Relaxed structures from a DFT study of P substituting for Co at the coincidence interface of Si-terminated CoSi2(111) with N-terminated WC-type TaN(0001)

They can include metastable forms and reference structures, such as a clean host or a free molecule. Learned potentials proposed many of the starting structures, and made any amorphous part.

A periodic cell (Co34N48PSi70Ta36), relaxed in r2SCAN with the first 45 atoms held:
189
Lattice="9.3964 3.255 0 -7.5171 6.51 0 -0.7754 0.2275 25.0582" pbc="T T T"
Ta 1.243 6.477 20.294
Ta -1.62 7.061 20.345
Ta -4.402 7.584 20.32
Ta 0.317 9.251 20.282
Ta 0.34 1.654 20.4
Ta -2.516 2.176 20.389
Ta 5.021 3.206 20.403
Ta 2.19 3.766 20.399
Ta -0.641 4.386 20.411
Ta -3.502 4.877 20.402
Ta -6.312 5.417 20.385
Ta 4.037 5.917 20.4
N -1.221 1.073 21.616
N 5.325 4.849 21.649
N 1.466 8.096 21.562
N -2.223 3.815 21.657
N -5.101 4.271 21.656
N -0.349 6.086 21.668
N -5.903 7.038 21.727
N -1.121 8.677 21.718
N 3.455 2.626 21.77
N 0.604 3.313 21.799
N 2.375 5.402 21.755
N -3.159 6.54 21.75
Si 0.085 7.573 22.545
Si -4.241 7.507 22.83
Si 1.646 4.193 22.98
Si -0.588 0.895 23.198
Si -2.207 4.074 23.346
Si 5.314 4.475 23.313
Si 3.679 7.435 23.266
Co -2.213 6.383 23.612
Co -6.064 6.495 23.664
Co 6.92 2.899 23.793
Co 3.489 3.047 23.754
Co 1.75 6.306 23.801
Co -0.223 3.015 23.899
Co -4.011 3.235 24.411
Si -0.274 5.268 24.539
Si -4.089 5.486 24.519
Si 1.522 8.485 24.531
Si -2.158 1.924 24.7
Si 1.625 2.029 24.684
Si 3.479 5.184 24.723
Si -2.314 8.387 24.719
Si -1.395 6.013 0.984
Si 2.33 6.031 1.033
Si -5.223 6.052 0.99
Si 0.464 2.762 1.108
Si 4.195 2.775 1.091
Si 0.398 9.239 1.05
Si 6.046 5.908 1.453
Co -3.309 4.895 1.701
Co 0.443 4.943 1.781
Co 2.313 8.204 1.764
Co -1.419 1.629 1.895
Co 2.341 1.655 1.868
Co 4.143 4.9 1.935
Co -1.476 8.142 1.869
Si 0.466 0.574 2.639
Si -1.409 3.846 2.626
Si -3.334 7.045 2.628
Si 0.443 7.098 2.585
Si 4.156 7.126 2.625
Si 2.271 3.822 2.657
Si 6.063 3.768 2.688
Si -3.326 4.891 4.093
Si 0.424 4.898 4.117
Si 2.309 8.181 4.114
Si -1.472 1.623 4.193
Si 2.298 1.643 4.168
Si 4.157 4.891 4.214
Si -1.475 8.142 4.167
Co 0.417 0.576 4.943
Co -1.453 3.797 4.917
Co -3.359 7.043 4.921
Co 0.44 7.075 4.86
Co 4.193 7.096 4.915
Co 2.272 3.8 4.952
Co 6.032 3.794 4.959
Si -1.445 5.986 5.589
Si 2.304 5.995 5.647
Si 4.154 2.709 5.727
Si -5.244 5.988 5.728
Si 6.052 5.973 5.703
Si 0.418 9.232 5.668
Si 0.411 2.722 5.764
Si 0.417 7.077 7.137
Si 0.387 0.569 7.235
Si -1.475 3.744 7.204
Si 2.295 3.771 7.222
Si 6.014 3.772 7.234
Si -3.417 7.085 7.209
Si 4.171 7.057 7.208
Co -1.508 5.981 7.862
Co 2.328 5.969 7.938
Co 6.048 5.918 8.041
Co 0.398 9.207 7.958
Co 4.123 2.698 8.08
Co -5.296 5.998 8.08
Co 0.409 2.734 8.178
Si -3.372 4.884 8.518
Si 0.419 4.96 8.474
Si -1.495 8.139 8.73
Si -1.454 1.554 8.808
Si 4.132 4.859 8.821
Si 2.223 8.076 8.774
Si 2.297 1.631 8.906
Si -1.368 5.971 10.061
Si 2.241 5.824 10.232
Si 0.329 9.116 10.203
Si 6.075 5.625 10.266
Si -5.557 6.032 10.324
Si 4.141 2.682 10.376
Si 0.446 2.359 10.459
Co 0.332 4.602 10.62
P -3.405 4.747 10.759
Co -1.456 7.983 11.035
Co 2.08 7.96 11.114
Co -1.514 1.405 11.171
Co 4.181 4.914 11.208
Co 2.38 1.492 11.42
Si -1.481 3.64 11.675
Si 0.267 6.585 11.706
Si -3.258 6.858 11.664
Si 4.048 7.077 11.693
Si 6.013 3.633 11.972
Si 1.978 3.818 12.185
Si -7.459 6.617 12.269
N 5.298 4.778 13.144
N 1.615 8.251 13.135
N -1.29 8.752 13.092
N -1.208 1.063 13.157
N 3.239 2.737 13.205
N -6.05 7.091 13.175
N 0.659 3.314 13.341
N -2.137 3.807 13.255
N -5.004 4.305 13.285
N 2.45 5.29 13.258
N -0.271 6.043 13.26
N -3.154 6.488 13.306
Ta -2.516 2.154 14.507
Ta 4.936 3.216 14.523
Ta -3.444 4.863 14.546
Ta 4.068 5.914 14.527
Ta 1.291 6.545 14.52
Ta -1.578 7.081 14.516
Ta -4.444 7.595 14.523
Ta 0.283 9.221 14.509
Ta 0.293 1.677 14.582
Ta -0.618 4.382 14.562
Ta -6.247 5.418 14.558
Ta 2.168 3.794 14.698
N -1.277 1.093 16.013
N -2.202 3.79 16.015
N -5.018 4.319 16.016
N 5.307 4.865 16.008
N -0.314 5.988 16.008
N -3.15 6.507 16.003
N -5.973 7.06 16.03
N 1.563 8.148 16.004
N -1.276 8.684 15.997
N 3.428 2.69 16.057
N 0.597 3.266 16.088
N 2.508 5.438 16.055
Ta 1.24 6.514 17.437
Ta -1.586 7.052 17.434
Ta 0.297 9.228 17.423
Ta 0.291 1.631 17.478
Ta -2.524 2.172 17.456
Ta 4.999 3.251 17.458
Ta 2.179 3.796 17.506
Ta -0.651 4.346 17.477
Ta -3.463 4.874 17.461
Ta -6.276 5.421 17.452
Ta 4.065 5.961 17.469
Ta -4.402 7.583 17.451
N 1.553 8.137 18.844
N -1.26 1.105 18.882
N 3.444 2.705 18.905
N 0.607 3.269 18.927
N -2.214 3.807 18.919
N -5.042 4.329 18.91
N 5.314 4.866 18.913
N 2.496 5.411 18.895
N -0.34 5.978 18.871
N -3.155 6.496 18.881
N -5.977 7.044 18.896
N -1.267 8.676 18.865

A periodic cell (Co34N48PSi70Ta36), relaxed in r2SCAN with the first 45 atoms held:
189
Lattice="9.3964 3.255 0 -7.5171 6.51 0 -0.7754 0.2275 25.0582" pbc="T T T"
Ta 1.243 6.477 20.294
Ta -1.62 7.061 20.345
Ta -4.402 7.584 20.32
Ta 0.317 9.251 20.282
Ta 0.34 1.654 20.4
Ta -2.516 2.176 20.389
Ta 5.021 3.206 20.403
Ta 2.19 3.766 20.399
Ta -0.641 4.386 20.411
Ta -3.502 4.877 20.402
Ta -6.312 5.417 20.385
Ta 4.037 5.917 20.4
N -1.221 1.073 21.616
N 5.325 4.849 21.649
N 1.466 8.096 21.562
N -2.223 3.815 21.657
N -5.101 4.271 21.656
N -0.349 6.086 21.668
N -5.903 7.038 21.727
N -1.121 8.677 21.718
N 3.455 2.626 21.77
N 0.604 3.313 21.799
N 2.375 5.402 21.755
N -3.159 6.54 21.75
Si 0.085 7.573 22.545
Si -4.241 7.507 22.83
Si 1.646 4.193 22.98
Si -0.588 0.895 23.198
Si -2.207 4.074 23.346
Si 5.314 4.475 23.313
Si 3.679 7.435 23.266
Co -2.213 6.383 23.612
Co -6.064 6.495 23.664
Co 6.92 2.899 23.793
Co 3.489 3.047 23.754
Co 1.75 6.306 23.801
Co -0.223 3.015 23.899
Co -4.011 3.235 24.411
Si -0.274 5.268 24.539
Si -4.089 5.486 24.519
Si 1.522 8.485 24.531
Si -2.158 1.924 24.7
Si 1.625 2.029 24.684
Si 3.479 5.184 24.723
Si -2.314 8.387 24.719
Si -5.264 6.03 0.985
Si -1.43 5.995 0.983
Si 2.291 6.009 1.026
Si 0.355 9.222 1.047
Si 0.428 2.741 1.107
Si 4.161 2.751 1.091
Si 5.975 5.88 1.446
Co -3.358 4.867 1.679
Co 0.402 4.92 1.779
Co 2.256 8.179 1.752
Co -1.476 1.612 1.882
Co 2.297 1.628 1.863
Co 4.082 4.865 1.933
Co -1.519 8.115 1.871
Si 0.406 0.543 2.61
Si -1.467 3.826 2.597
Si -3.387 7.009 2.622
Si 0.385 7.065 2.595
Si 4.091 7.097 2.599
Si 6.003 3.737 2.679
Si 2.213 3.785 2.663
Si -3.435 4.843 4.068
Si 0.327 4.853 4.115
Si 2.193 8.114 4.095
Si -1.572 1.57 4.181
Si 2.203 1.585 4.162
Si 4.042 4.823 4.208
Si -1.572 8.076 4.168
Co 0.31 0.497 4.899
Co 5.921 3.732 4.945
Co -1.563 3.76 4.871
Co -3.454 6.98 4.912
Co 0.33 7.011 4.886
Co 4.058 7.029 4.871
Co 2.162 3.74 4.958
Si -1.558 5.919 5.645
Si 5.933 5.931 5.607
Si 4.033 2.635 5.716
Si 0.285 2.653 5.698
Si -5.347 5.916 5.68
Si 2.18 5.92 5.682
Si 0.301 9.164 5.661
Si 0.255 0.439 7.175
Si -1.611 3.712 7.152
Si 2.107 3.682 7.236
Si 5.84 3.667 7.215
Si -3.519 6.971 7.2
Si 0.265 6.972 7.181
Si 3.968 6.979 7.164
Co 5.844 5.873 7.881
Co 0.221 2.57 8.035
Co -5.431 5.889 8.007
Co -1.608 5.878 7.951
Co 2.113 5.867 8
Co 0.245 9.135 7.961
Co 3.97 2.591 8.065
Si -3.515 4.793 8.519
Si -1.701 1.54 8.573
Si 0.247 4.764 8.725
Si 3.965 4.766 8.73
Si -1.659 8.043 8.755
Si 2.103 8.013 8.771
Si 2.118 1.506 8.851
Si 5.705 5.912 10.112
Si -1.628 5.877 10.205
Si 0.205 9.014 10.169
Si 0.307 2.473 10.294
Si 2.065 5.837 10.299
Si -5.545 5.851 10.273
Si 3.921 2.582 10.375
Co -3.572 4.784 10.692
P -1.819 1.501 10.918
Co 0.227 4.573 10.975
Co 3.984 4.816 11.007
Co 1.932 8.016 11.141
Co -1.592 8.056 11.064
Co 2.006 1.341 11.273
Si -1.791 3.784 11.586
Si -3.464 6.854 11.607
Si 3.972 7.052 11.638
Si 0.125 6.723 11.686
Si 5.773 3.622 11.981
Si 2.199 3.845 12.237
Si -7.423 6.653 12.295
N -1.286 8.781 13.117
N -1.104 1.039 13.236
N -5.014 4.293 13.243
N 5.367 4.795 13.219
N -0.24 6.075 13.243
N -5.98 7.107 13.186
N 1.63 8.253 13.156
N 3.333 2.817 13.315
N 0.753 3.369 13.29
N -2.123 3.786 13.253
N 2.516 5.339 13.302
N -3.171 6.54 13.267
Ta -2.466 2.162 14.514
Ta -0.586 4.392 14.531
Ta -3.428 4.879 14.513
Ta -6.217 5.429 14.547
Ta 4.107 5.939 14.542
Ta 1.317 6.548 14.528
Ta -1.572 7.085 14.493
Ta -4.41 7.623 14.536
Ta 0.314 9.232 14.527
Ta 0.339 1.708 14.582
Ta 4.98 3.237 14.579
Ta 2.206 3.832 14.733
N -1.24 1.101 16.022
N -2.181 3.804 16.002
N -4.994 4.335 16.012
N 5.341 4.881 16.033
N -0.3 5.994 15.999
N -3.134 6.516 15.995
N -5.95 7.076 16.034
N 1.584 8.158 16.006
N -1.252 8.684 16.007
N 3.452 2.708 16.088
N 0.615 3.286 16.087
N 2.531 5.46 16.078
Ta 1.252 6.524 17.441
Ta -1.572 7.056 17.43
Ta 0.315 9.235 17.429
Ta 0.309 1.642 17.479
Ta -2.504 2.183 17.461
Ta 5.018 3.26 17.476
Ta 2.192 3.807 17.519
Ta -0.639 4.356 17.468
Ta -3.447 4.883 17.452
Ta -6.26 5.431 17.451
Ta 4.083 5.973 17.477
Ta -4.387 7.591 17.456
N 1.563 8.142 18.847
N -1.248 1.11 18.884
N 3.452 2.709 18.91
N 0.614 3.275 18.927
N -2.205 3.814 18.917
N -5.032 4.336 18.91
N 5.324 4.873 18.918
N 2.504 5.419 18.898
N -0.334 5.981 18.869
N -3.147 6.498 18.88
N -5.969 7.049 18.897
N -1.257 8.676 18.868

A periodic cell (Co34N48PSi70Ta36), relaxed in r2SCAN with the first 45 atoms held:
189
Lattice="9.3964 3.255 0 -7.5171 6.51 0 -0.7754 0.2275 25.0582" pbc="T T T"
Ta 1.243 6.477 20.294
Ta -1.62 7.061 20.345
Ta -4.402 7.584 20.32
Ta 0.317 9.251 20.282
Ta 0.34 1.654 20.4
Ta -2.516 2.176 20.389
Ta 5.021 3.206 20.403
Ta 2.19 3.766 20.399
Ta -0.641 4.386 20.411
Ta -3.502 4.877 20.402
Ta -6.312 5.417 20.385
Ta 4.037 5.917 20.4
N -1.221 1.073 21.616
N 5.325 4.849 21.649
N 1.466 8.096 21.562
N -2.223 3.815 21.657
N -5.101 4.271 21.656
N -0.349 6.086 21.668
N -5.903 7.038 21.727
N -1.121 8.677 21.718
N 3.455 2.626 21.77
N 0.604 3.313 21.799
N 2.375 5.402 21.755
N -3.159 6.54 21.75
Si 0.085 7.573 22.545
Si -4.241 7.507 22.83
Si 1.646 4.193 22.98
Si -0.588 0.895 23.198
Si -2.207 4.074 23.346
Si 5.314 4.475 23.313
Si 3.679 7.435 23.266
Co -2.213 6.383 23.612
Co -6.064 6.495 23.664
Co 6.92 2.899 23.793
Co 3.489 3.047 23.754
Co 1.75 6.306 23.801
Co -0.223 3.015 23.899
Co -4.011 3.235 24.411
Si -0.274 5.268 24.539
Si -4.089 5.486 24.519
Si 1.522 8.485 24.531
Si -2.158 1.924 24.7
Si 1.625 2.029 24.684
Si 3.479 5.184 24.723
Si -2.314 8.387 24.719
Si -1.391 6.013 0.98
Si 2.333 6.029 1.029
Si -5.222 6.051 0.982
Si 0.405 9.241 1.044
Si 0.466 2.763 1.102
Si 4.2 2.772 1.087
Si 6.053 5.905 1.449
Co -3.307 4.891 1.682
Co 0.446 4.942 1.776
Co 2.316 8.202 1.755
Co -1.413 1.627 1.888
Co 2.342 1.654 1.857
Co 4.147 4.895 1.926
Co -1.465 8.146 1.863
Si 0.469 0.572 2.625
Si -1.407 3.845 2.616
Si 2.276 3.819 2.644
Si -3.327 7.042 2.594
Si 0.449 7.097 2.578
Si 4.162 7.123 2.602
Si 6.069 3.769 2.683
Si -3.318 4.889 4.064
Si 0.431 4.897 4.106
Si 2.321 8.174 4.096
Si -1.457 1.629 4.178
Si 2.304 1.644 4.151
Si 4.166 4.88 4.199
Si -1.448 8.157 4.157
Co 0.421 0.57 4.928
Co -1.451 3.796 4.901
Co 2.278 3.797 4.939
Co -3.335 7.055 4.867
Co 0.461 7.073 4.854
Co 4.205 7.075 4.878
Co 6.055 3.82 4.959
Si -5.217 5.979 5.63
Si -1.434 5.99 5.564
Si 2.321 5.987 5.647
Si 0.416 2.722 5.735
Si 4.178 2.722 5.679
Si 6.061 5.983 5.726
Si 0.421 9.229 5.661
Si -3.369 7.1 7.133
Si 0.455 7.078 7.131
Si 0.365 0.563 7.208
Si -1.45 3.76 7.178
Si 2.308 3.785 7.202
Si 6.051 3.822 7.234
Si 4.172 7.031 7.16
Co -1.456 6.006 7.819
Co -5.297 5.958 7.924
Co 4.185 2.732 8.012
Co 2.336 5.945 7.956
Co 0.403 9.213 7.964
Co 0.412 2.714 8.142
Co 6.057 5.994 8.116
Si -3.337 4.971 8.388
Si 0.409 4.953 8.509
Si 2.327 1.598 8.622
Si -1.477 8.096 8.727
Si -1.482 1.551 8.826
Si 4.161 4.869 8.83
Si 2.225 8.068 8.754
Si -1.443 5.806 10.084
Si -5.383 5.75 10.185
Si 0.338 9.078 10.2
Si 4.259 2.711 10.286
Si 2.291 5.834 10.251
Si 0.318 2.373 10.411
Si 6.061 5.68 10.367
Co -3.396 4.676 10.511
Co 0.447 4.541 10.655
P 2.356 1.416 10.942
Co -1.481 7.962 11.035
Co 2.075 7.929 11.124
Co -1.48 1.338 11.202
Co 4.156 4.854 11.246
Si -1.612 3.697 11.588
Si -3.219 6.619 11.583
Si 4.206 7.102 11.648
Si 0.235 6.543 11.673
Si 6.013 3.613 11.997
Si 2.069 3.817 12.268
Si -7.442 6.571 12.327
N 1.612 8.229 13.15
N -1.301 8.748 13.12
N -1.211 1.041 13.177
N -2.122 3.801 13.24
N 5.29 4.766 13.156
N 3.264 2.783 13.304
N 0.696 3.295 13.345
N -5.023 4.295 13.29
N 2.459 5.292 13.308
N -0.272 6.034 13.251
N -3.203 6.51 13.27
N -6.069 7.034 13.27
Ta -2.514 2.158 14.5
Ta -0.616 4.381 14.546
Ta -3.445 4.86 14.529
Ta 4.068 5.917 14.54
Ta 1.283 6.542 14.527
Ta -1.59 7.081 14.501
Ta -4.446 7.604 14.52
Ta 0.277 9.212 14.527
Ta 0.292 1.672 14.593
Ta 4.937 3.225 14.559
Ta -6.251 5.403 14.586
Ta 2.169 3.806 14.749
N -1.28 1.093 16.02
N -2.201 3.791 16.009
N -5.013 4.317 16.025
N 5.311 4.868 16.023
N -0.321 5.985 16.005
N -3.154 6.506 15.997
N -5.98 7.059 16.043
N 1.557 8.143 16.019
N -1.278 8.677 16.003
N 3.43 2.693 16.082
N 0.589 3.266 16.101
N 2.508 5.447 16.077
Ta 1.236 6.514 17.444
Ta -1.589 7.05 17.431
Ta 0.295 9.227 17.43
Ta 0.289 1.631 17.484
Ta -2.524 2.174 17.458
Ta 5 3.251 17.47
Ta 2.176 3.796 17.523
Ta -0.656 4.348 17.476
Ta -3.462 4.874 17.457
Ta -6.277 5.42 17.461
Ta 4.067 5.963 17.477
Ta -4.404 7.582 17.454
N 1.551 8.136 18.849
N -1.261 1.105 18.885
N 3.444 2.703 18.911
N 0.603 3.269 18.931
N -2.215 3.808 18.919
N -5.041 4.329 18.913
N 5.315 4.866 18.917
N 2.495 5.412 18.9
N -0.343 5.978 18.872
N -3.156 6.495 18.881
N -5.978 7.044 18.9
N -1.268 8.673 18.869

A slab (Co34N48PSi70Ta36), relaxed in r2SCAN with the first 45 atoms held:
189
Lattice="9.3964 3.255 0 -7.5171 6.51 0 0 0 36.38" pbc="T T F"
Ta 7.834 2.741 13.385
Ta 1.243 6.477 13.397
Ta -1.62 7.061 13.447
Ta -4.402 7.584 13.423
Ta 0.34 1.654 13.502
Ta 5.021 3.206 13.506
Ta 2.19 3.766 13.502
Ta -0.641 4.386 13.514
Ta -3.502 4.877 13.504
Ta 6.88 5.431 13.491
Ta 4.037 5.917 13.502
Ta 3.084 8.672 13.487
N -1.221 1.073 14.719
N 1.466 8.096 14.665
N -2.223 3.815 14.759
N 5.325 4.849 14.752
N -0.349 6.086 14.77
N -5.903 7.038 14.83
N 4.295 7.526 14.759
N -1.121 8.677 14.821
N 3.455 2.626 14.873
N 0.604 3.313 14.901
N 2.375 5.402 14.858
N -3.159 6.54 14.853
Si 0.085 7.573 15.648
Si -4.241 7.507 15.932
Si 1.646 4.193 16.083
Si -0.588 0.895 16.301
Si -2.207 4.074 16.448
Si 5.314 4.475 16.415
Si 3.679 7.435 16.369
Co -2.213 6.383 16.715
Co -6.064 6.495 16.767
Co 6.92 2.899 16.895
Co 3.489 3.047 16.857
Co 1.75 6.306 16.904
Co -0.223 3.015 17.001
Co 5.385 6.49 17.513
Si -0.274 5.268 17.642
Si -4.089 5.486 17.621
Si 1.522 8.485 17.634
Si -2.158 1.924 17.802
Si 5.203 1.877 17.822
Si 1.625 2.029 17.787
Si 3.479 5.184 17.825
N 1.542 0.547 6.513
N 6.242 2.172 6.504
N 3.427 2.716 6.516
N 0.609 3.262 6.521
N -2.211 3.803 6.524
N 8.124 4.349 6.513
N 5.307 4.886 6.523
N 2.492 5.427 6.514
N -0.333 5.969 6.507
N -3.156 6.51 6.512
N 4.364 7.598 6.52
N 1.545 8.142 6.5
Ta 3.112 1.078 7.578
Ta 0.295 1.626 7.587
Ta 7.812 2.709 7.565
Ta 4.995 3.249 7.584
Ta 2.177 3.792 7.588
Ta -0.644 4.336 7.591
Ta -3.465 4.875 7.592
Ta 6.874 5.423 7.594
Ta 4.058 5.961 7.593
Ta 1.237 6.503 7.567
Ta -1.587 7.045 7.571
Ta 3.113 8.674 7.578
N 1.546 0.539 9.144
N 6.243 2.166 9.133
N 3.429 2.708 9.148
N 8.127 4.347 9.144
N 2.493 5.413 9.145
N -0.334 5.957 9.137
N -3.154 6.499 9.143
N 1.551 8.132 9.128
N 0.609 3.253 9.154
N -2.212 3.794 9.157
N 5.308 4.878 9.156
N 4.368 7.585 9.152
Ta 7.815 2.714 10.536
Ta 1.236 6.502 10.54
Ta -1.587 7.046 10.549
Ta 3.113 1.078 10.553
Ta 0.297 1.63 10.57
Ta 4.996 3.251 10.568
Ta 2.177 3.79 10.571
Ta -0.647 4.336 10.576
Ta -3.468 4.873 10.576
Ta 6.873 5.427 10.578
Ta 4.056 5.958 10.577
Ta 3.114 8.673 10.558
N 1.54 0.534 12.001
N -1.255 1.105 11.991
N 6.249 2.165 11.976
N 3.439 2.707 12.006
N 0.612 3.267 12.024
N -2.214 3.808 12.03
N 5.311 4.867 12.024
N 2.49 5.401 11.996
N -0.342 5.971 11.979
N -3.158 6.495 11.992
N 4.35 7.582 12.02
N 1.55 8.13 11.952
Si -2.167 6.252 19.149
Si 7.143 2.969 19.21
Si -6 6.29 19.152
Si 1.559 6.271 19.192
Si -0.306 3.008 19.266
Si 3.426 3.011 19.25
Si 5.274 6.147 19.615
Co -4.085 5.131 19.859
Co 1.533 8.44 19.933
Co 1.569 1.895 20.031
Co 5.276 1.872 20.04
Co -0.323 5.189 19.956
Co 3.375 5.134 20.096
Co 7.209 5.126 20.057
Si -0.302 0.813 20.797
Si -2.176 4.093 20.78
Si 1.505 4.061 20.823
Si -4.101 7.285 20.786
Si -0.329 7.339 20.782
Si 3.383 7.361 20.782
Si 5.3 4.009 20.854
Si 1.545 1.9 22.335
Si 5.3 1.886 22.346
Si -4.094 5.148 22.252
Si -0.332 5.165 22.298
Si 1.538 8.418 22.288
Si 3.406 5.143 22.377
Si 7.18 5.143 22.361
Co -0.334 0.809 23.093
Co -2.217 4.079 23.061
Co 1.524 4.066 23.119
Co 5.293 4.061 23.127
Co -4.101 7.297 23.07
Co -0.325 7.326 23.083
Co 3.423 7.336 23.064
Si -5.98 6.233 23.845
Si -2.211 6.239 23.834
Si 5.301 6.246 23.838
Si -0.354 2.98 23.858
Si 3.412 2.961 23.86
Si 7.184 2.977 23.862
Si 1.547 6.247 23.857
Si -0.335 0.807 25.399
Si -2.216 4.065 25.364
Si 1.538 4.066 25.412
Si 5.301 4.069 25.419
Si -4.094 7.322 25.369
Si -0.34 7.322 25.392
Si 3.415 7.325 25.364
Co -5.965 6.231 26.145
Co -2.223 6.231 26.135
Co 5.3 6.25 26.143
Co -0.347 2.982 26.168
Co 3.416 2.971 26.17
Co 7.183 2.979 26.162
Co 1.547 6.242 26.167
Si 1.534 1.896 26.926
Si 5.309 1.901 26.924
Si 3.42 5.146 26.918
Si 7.18 5.139 26.924
Si -0.335 5.152 26.919
Si 1.534 8.41 26.929
Si -4.093 5.151 26.955
Si -5.978 6.235 28.407
Si -2.22 6.236 28.4
Si 5.299 6.238 28.408
Si -0.29 2.946 28.473
Si 3.422 3.04 28.474
Si 7.179 2.979 28.474
Si 1.486 6.209 28.47
Co 1.607 1.837 29.219
Co 5.267 1.844 29.225
Co -2.246 1.947 29.224
Co -0.425 5.122 29.214
Co 3.436 5.238 29.212
Co 1.601 8.402 29.231
Si -0.37 0.829 29.861
Si 5.298 4.03 29.857
Si -2.332 4.113 29.923
Si 1.539 4.067 29.86
Si -4.081 7.195 29.922
Si -0.309 7.337 29.86
Si 3.519 7.393 29.928
P -4.095 5.147 31.014

A slab (Co34N48PSi70Ta36), relaxed in r2SCAN with the first 45 atoms held:
189
Lattice="9.3964 3.255 0 -7.5171 6.51 0 0 0 36.38" pbc="T T F"
Ta 7.834 2.741 13.385
Ta 1.243 6.477 13.397
Ta -1.62 7.061 13.447
Ta -4.402 7.584 13.423
Ta 0.34 1.654 13.502
Ta 5.021 3.206 13.506
Ta 2.19 3.766 13.502
Ta -0.641 4.386 13.514
Ta -3.502 4.877 13.504
Ta 6.88 5.431 13.491
Ta 4.037 5.917 13.502
Ta 3.084 8.672 13.487
N -1.221 1.073 14.719
N 1.466 8.096 14.665
N -2.223 3.815 14.759
N 5.325 4.849 14.752
N -0.349 6.086 14.77
N -5.903 7.038 14.83
N 4.295 7.526 14.759
N -1.121 8.677 14.821
N 3.455 2.626 14.873
N 0.604 3.313 14.901
N 2.375 5.402 14.858
N -3.159 6.54 14.853
Si 0.085 7.573 15.648
Si -4.241 7.507 15.932
Si 1.646 4.193 16.083
Si -0.588 0.895 16.301
Si -2.207 4.074 16.448
Si 5.314 4.475 16.415
Si 3.679 7.435 16.369
Co -2.213 6.383 16.715
Co -6.064 6.495 16.767
Co 6.92 2.899 16.895
Co 3.489 3.047 16.857
Co 1.75 6.306 16.904
Co -0.223 3.015 17.001
Co 5.385 6.49 17.513
Si -0.274 5.268 17.642
Si -4.089 5.486 17.621
Si 1.522 8.485 17.634
Si -2.158 1.924 17.802
Si 5.203 1.877 17.822
Si 1.625 2.029 17.787
Si 3.479 5.184 17.825
N 1.542 0.548 6.513
N 6.242 2.172 6.504
N 3.427 2.716 6.516
N 0.609 3.262 6.521
N -2.211 3.803 6.524
N 8.124 4.349 6.513
N 5.307 4.886 6.523
N 2.492 5.427 6.514
N -0.333 5.969 6.507
N -3.156 6.51 6.512
N 4.364 7.598 6.519
N 1.545 8.142 6.5
Ta 3.112 1.078 7.578
Ta 0.295 1.626 7.587
Ta 7.812 2.709 7.564
Ta 4.995 3.249 7.584
Ta 2.178 3.792 7.587
Ta -0.644 4.336 7.591
Ta -3.465 4.875 7.592
Ta 6.874 5.423 7.594
Ta 4.058 5.961 7.593
Ta 1.237 6.503 7.567
Ta -1.587 7.045 7.571
Ta 3.113 8.674 7.578
N 1.546 0.539 9.144
N 6.243 2.166 9.133
N 3.429 2.708 9.148
N 8.127 4.347 9.144
N 2.493 5.413 9.145
N -0.334 5.957 9.137
N -3.154 6.499 9.143
N 1.551 8.132 9.128
N 0.609 3.253 9.154
N -2.212 3.794 9.157
N 5.308 4.878 9.156
N 4.368 7.585 9.152
Ta 7.815 2.714 10.536
Ta 1.236 6.502 10.54
Ta -1.587 7.046 10.549
Ta 3.113 1.078 10.553
Ta 0.297 1.63 10.57
Ta 4.996 3.251 10.568
Ta 2.177 3.79 10.571
Ta -0.647 4.336 10.576
Ta -3.468 4.873 10.576
Ta 6.873 5.427 10.578
Ta 4.056 5.958 10.577
Ta 3.114 8.673 10.558
N 1.54 0.534 12.001
N -1.255 1.105 11.99
N 6.249 2.165 11.976
N 3.439 2.707 12.006
N 0.612 3.267 12.024
N -2.214 3.808 12.03
N 5.311 4.867 12.024
N 2.49 5.401 11.996
N -0.342 5.971 11.979
N -3.158 6.495 11.992
N 4.35 7.582 12.02
N 1.55 8.13 11.952
Si 7.146 2.967 19.212
Si -5.997 6.285 19.157
Si -2.169 6.251 19.151
Si 1.559 6.266 19.195
Si -0.307 3.004 19.27
Si 3.429 3.01 19.255
Si 5.278 6.145 19.615
Co -4.082 5.129 19.861
Co 1.538 8.434 19.93
Co 1.573 1.892 20.027
Co 5.278 1.872 20.039
Co -0.328 5.185 19.952
Co 3.377 5.135 20.097
Co 7.211 5.124 20.059
Si -0.299 0.809 20.785
Si -2.177 4.088 20.786
Si 1.503 4.06 20.805
Si -4.099 7.281 20.783
Si -0.328 7.334 20.772
Si 3.388 7.36 20.787
Si 5.3 4.01 20.854
Si 1.548 1.893 22.332
Si 5.301 1.882 22.345
Si -4.085 5.146 22.26
Si -0.331 5.163 22.296
Si 1.543 8.416 22.282
Si 3.411 5.149 22.382
Si 7.178 5.138 22.365
Co -0.332 0.803 23.077
Co -2.209 4.069 23.075
Co 1.527 4.063 23.094
Co 5.288 4.054 23.128
Co -4.095 7.296 23.07
Co -0.321 7.325 23.068
Co 3.428 7.346 23.076
Si -2.203 6.232 23.842
Si -0.345 2.975 23.871
Si 3.411 2.963 23.873
Si 7.184 2.974 23.859
Si -5.974 6.235 23.87
Si 1.551 6.243 23.85
Si 5.303 6.243 23.857
Si -0.352 0.803 25.362
Si -2.202 4.056 25.387
Si 1.545 4.082 25.372
Si 5.29 4.057 25.417
Si -4.077 7.305 25.359
Si -0.33 7.32 25.374
Si 3.428 7.336 25.388
Co -2.213 6.237 26.147
Co -0.31 2.962 26.192
Co 3.393 2.958 26.195
Co 7.19 2.979 26.16
Co 1.547 6.232 26.153
Co 5.304 6.236 26.156
Co -5.973 6.266 26.191
Si 1.542 1.892 26.837
Si 5.315 1.888 26.928
Si -4.081 5.139 26.929
Si 7.166 5.146 26.935
Si -0.334 5.162 26.925
Si 3.428 5.164 26.931
Si 1.536 8.396 26.93
Si -0.4 3.028 28.436
Si 3.499 3.011 28.438
Si 7.166 2.965 28.438
Si -5.98 6.154 28.436
Si -2.19 6.224 28.431
Si 1.546 6.258 28.435
Si 5.305 6.235 28.464
Co -2.17 1.92 29.246
Co 5.282 1.904 29.237
Co -0.331 5.124 29.234
Co 3.427 5.1 29.243
Co -4.133 5.175 29.239
Co 1.569 8.418 29.238
P 1.545 1.894 29.599
Si -2.265 4.102 29.866
Si 5.363 4.092 29.867
Si -0.332 7.318 29.868
Si 3.423 7.255 29.866
Si -0.491 0.714 30.002
Si 1.544 4.248 29.998
Si -3.931 7.23 30
